Relaxed structures: I-42m V3S(110) on I-42d MgSiAs2(110)

3 cells of V3S(110) on 2 of MgSiAs2(110), with [1-11] along [1-11]; the film is strained by +3.6% and −4.5% in the plane and +0.6% along its normal. The learned potential PET-MAD placed the film on the substrate, for up to three pairs of terminations. DFT then relaxed up to 6 Å on each side of the interface, with the rest of the substrate held and the rest of the film rigid, and the same atoms of each slab alone.

The interface (44 As, 22 Mg, 24 S, 22 Si and 72 V atoms), relaxed in r2SCAN+rVV10:
184
Lattice="6.7728 0 0 -3.2633 13.1466 0 0 0 48" pbc="T T F"
As 2.392 0.627 6.598
As 0.76 7.2 6.598
As 5.247 4.167 7.032
As 3.615 10.74 7.032
Mg 2.841 3.062 7.383
Mg 1.21 9.635 7.383
Si -1.135 6.445 7.477
Si -2.767 13.018 7.477
As 5.782 0.911 8.926
As 4.151 7.484 8.926
Mg 3.322 0.008 9.015
Mg 1.69 6.581 9.015
Si -0.794 3.27 9.09
Si -2.426 9.843 9.09
As 1.436 4.006 9.324
As -0.196 10.579 9.324
As 4.841 3.976 11.051
As 3.209 10.549 11.051
Si 2.594 3.285 11.228
Mg 5.123 6.568 11.207
Si 0.962 9.859 11.228
Mg 3.491 13.141 11.207
As 2.433 0.935 11.338
As 0.802 7.508 11.338
As 1.613 4.227 13.142
As -0.019 10.8 13.142
Si 3.386 0 13.292
Mg -0.816 3.287 13.292
Si 1.755 6.573 13.292
Mg -2.447 9.86 13.292
As 5.63 0.703 13.443
As 3.998 7.276 13.443
As 2.243 0.703 15.228
As 0.611 7.276 15.228
Si 0 0 15.379
Mg 2.571 3.287 15.379
Si -1.632 6.573 15.379
Mg 0.939 9.86 15.379
As 4.999 4.227 15.529
As 3.367 10.8 15.529
As 5.815 0.94 17.314
As 4.183 7.513 17.314
Mg 3.386 0 17.465
Si -0.816 3.287 17.465
Mg 1.755 6.573 17.465
Si -2.447 9.86 17.465
As 1.427 3.99 17.615
As -0.204 10.563 17.615
As 4.814 3.99 19.401
As 3.182 10.563 19.401
Mg 0 0 19.551
Si 2.571 3.287 19.551
Mg -1.632 6.573 19.551
Si 0.939 9.86 19.551
As 2.429 0.94 19.701
As 0.797 7.513 19.701
As 1.613 4.227 21.487
As -0.019 10.8 21.487
Si 3.386 0 21.637
Mg -0.816 3.287 21.637
Si 1.755 6.573 21.637
Mg -2.447 9.86 21.637
As 5.63 0.703 21.788
As 3.998 7.276 21.788
As 2.244 0.763 23.527
As 0.611 7.217 23.57
Mg 1.031 9.778 23.622
Si 0.023 0.04 23.718
Si 5.138 6.527 23.711
Mg 2.51 3.336 23.763
As 4.971 4.184 23.925
As 3.396 10.845 23.895
As 4.182 7.529 25.596
Mg 0.229 13.064 25.606
As 5.873 0.924 25.709
Mg 1.775 6.532 25.786
Si -2.326 9.862 25.754
As -0.094 10.536 25.795
Si 5.918 3.311 25.925
As 1.388 3.963 26.038
Si 1.03 9.677 27.654
Mg -2.903 12.9 27.659
As 4.631 4.191 27.839
As 2.856 0.692 27.949
As 3.388 10.143 27.882
Si 2.383 3.061 27.976
Mg 5.023 7.009 27.987
As 0.827 7.374 27.997
V 0.026 8.964 29.819
V 4.422 0.273 29.935
V 3.18 4.341 30.139
V 5.605 4.628 30.063
V 4.244 8.885 30.128
V 3.226 11.695 30.106
V 1.89 0.022 30.245
V 0.903 2.965 30.182
V 2.046 7.359 30.199
S -0.221 0.945 30.35
S -1.352 10.83 30.425
S 0.991 5.291 30.483
S 4.159 6.474 30.485
S 2.107 9.658 30.576
S 2.968 2.042 30.714
V -0.491 7.019 31.245
V 0.719 11.434 31.189
V 5.14 2.598 31.258
V 0.889 1.657 32.424
V 2.483 13.084 32.448
V 3.416 0.631 32.541
V 2.696 3.395 32.541
V 0.126 4.308 32.491
V 4.568 5.056 32.493
V 2.044 6.041 32.477
V 3.863 7.74 32.464
V 1.24 8.686 32.504
V -1.066 9.434 32.461
V 3.204 10.425 32.495
V -1.718 12.078 32.465
V 5.186 2.604 33.709
V -0.439 6.977 33.701
V 0.746 11.377 33.7
S -0.149 0.854 34.388
S 3.038 2.096 34.417
S 1.013 5.237 34.414
S 4.184 6.477 34.377
S 2.183 9.614 34.416
S -1.399 10.848 34.391
V 3.198 11.67 34.845
V 2.038 0.016 34.868
V 0.854 2.899 34.855
V 3.216 4.42 34.883
V 2.02 7.283 34.861
V 4.383 8.785 34.864
V 4.505 0.429 35.149
V -1.098 4.811 35.149
V 0.071 9.193 35.149
V 5.087 2.62 36.493
V -0.515 7.002 36.493
V 0.654 11.384 36.493
V 0.248 0.728 36.765
V 2.633 2.193 36.767
V 1.418 5.11 36.765
V 3.803 6.575 36.767
V 2.588 9.492 36.765
V -1.8 10.957 36.767
S 0.431 3.053 37.173
S 3.617 4.278 37.206
S 1.601 7.435 37.173
S -1.986 8.66 37.206
S 2.771 11.818 37.173
S -0.816 13.043 37.206
V 4.607 0.44 37.904
V -0.995 4.822 37.904
V 0.174 9.204 37.904
V 2.144 1.109 39.129
V 3.992 2.892 39.114
V 1.445 3.858 39.112
V 3.314 5.491 39.129
V -1.611 7.275 39.114
V 2.615 8.24 39.112
V -2.289 9.873 39.129
V -0.441 11.657 39.114
V -2.988 12.622 39.112
V -0.428 2.163 39.158
V 0.742 6.546 39.158
V 1.912 10.928 39.158
V 4.564 0.395 40.376
V -1.039 4.777 40.376
V 0.131 9.159 40.376
V 0.273 0.727 41.212
V 2.51 2.277 41.17
V 1.443 5.11 41.212
V 3.68 6.659 41.17
V 2.613 9.492 41.212
V -1.923 11.041 41.17
S 3.646 4.323 41.322
S -1.957 8.705 41.322
S -0.787 13.087 41.322
S 0.359 3.096 41.435
S 1.529 7.478 41.435
S 2.699 11.86 41.435
V 4.99 2.423 41.497
V -0.613 6.805 41.497
V 0.557 11.187 41.497

The strained slab of I-42m V3S(110) alone (24 S and 72 V atoms), relaxed in r2SCAN+rVV10:
96
Lattice="6.7728 0 0 -3.2633 13.1466 0 0 0 25.6" pbc="T T F"
V 4.464 0.169 7.237
V 5.635 4.553 7.243
V 0.034 8.938 7.24
S -0.159 0.826 7.337
S 1.013 5.208 7.338
S 2.183 9.591 7.332
S 3.103 2.047 7.35
V 0.923 2.832 7.358
V 3.149 4.359 7.382
S 4.268 6.428 7.364
V 2.089 7.217 7.354
V 4.32 8.742 7.382
S -1.331 10.811 7.361
V 3.265 11.596 7.36
V -1.284 13.127 7.387
V 5.187 2.528 8.265
V -0.417 6.911 8.267
V 0.754 11.291 8.268
V 3.436 0.633 9.545
V 0.86 1.636 9.506
V 2.749 3.288 9.509
V 0.142 4.296 9.526
V 4.607 5.016 9.546
V 2.036 6.021 9.511
V 3.919 7.675 9.511
V 1.312 8.678 9.524
V -0.995 9.395 9.548
V 3.206 10.405 9.51
V -1.683 12.053 9.514
V 2.481 13.061 9.525
V 5.208 2.583 10.761
V -0.395 6.965 10.761
V 0.776 11.347 10.762
S -0.135 0.834 11.472
S 3.067 2.06 11.453
S 1.035 5.217 11.473
S 4.236 6.442 11.453
S 2.205 9.598 11.472
S -1.366 10.825 11.456
V 0.886 2.875 11.913
V 3.231 4.373 11.92
V 2.056 7.258 11.913
V 4.401 8.754 11.92
V 3.226 11.64 11.913
V -1.202 13.138 11.921
V 4.532 0.4 12.208
V -1.071 4.782 12.208
V 0.099 9.165 12.208
V 5.115 2.591 13.552
V -0.488 6.973 13.552
V 0.682 11.356 13.552
V 0.276 0.699 13.824
V 2.66 2.164 13.826
V 1.445 5.081 13.824
V 3.83 6.547 13.826
V 2.615 9.463 13.824
V -1.773 10.929 13.826
S 0.458 3.025 14.232
S 1.628 7.407 14.232
S 2.798 11.789 14.232
S 3.645 4.25 14.265
S -1.958 8.632 14.265
S -0.789 13.014 14.265
V 4.635 0.411 14.963
V -0.968 4.793 14.963
V 0.202 9.176 14.963
V 2.171 1.08 16.188
V -0.401 2.135 16.217
V 4.019 2.864 16.173
V 1.472 3.829 16.172
V 3.341 5.462 16.188
V 0.769 6.517 16.217
V -1.584 7.246 16.173
V 2.642 8.211 16.172
V -2.262 9.844 16.188
V 1.939 10.899 16.217
V -0.414 11.628 16.173
V -2.961 12.593 16.172
V 4.591 0.366 17.435
V -1.012 4.748 17.435
V 0.158 9.13 17.435
V 2.537 2.248 18.229
V 3.707 6.63 18.229
V -1.896 11.013 18.229
V 0.301 0.699 18.271
V 1.47 5.081 18.271
V 2.64 9.463 18.271
S 3.673 4.294 18.381
S -1.929 8.676 18.381
S -0.76 13.059 18.381
S 0.386 3.067 18.494
S 1.556 7.449 18.494
S 2.726 11.831 18.494
V 5.018 2.394 18.556
V -0.585 6.776 18.556
V 0.584 11.159 18.556
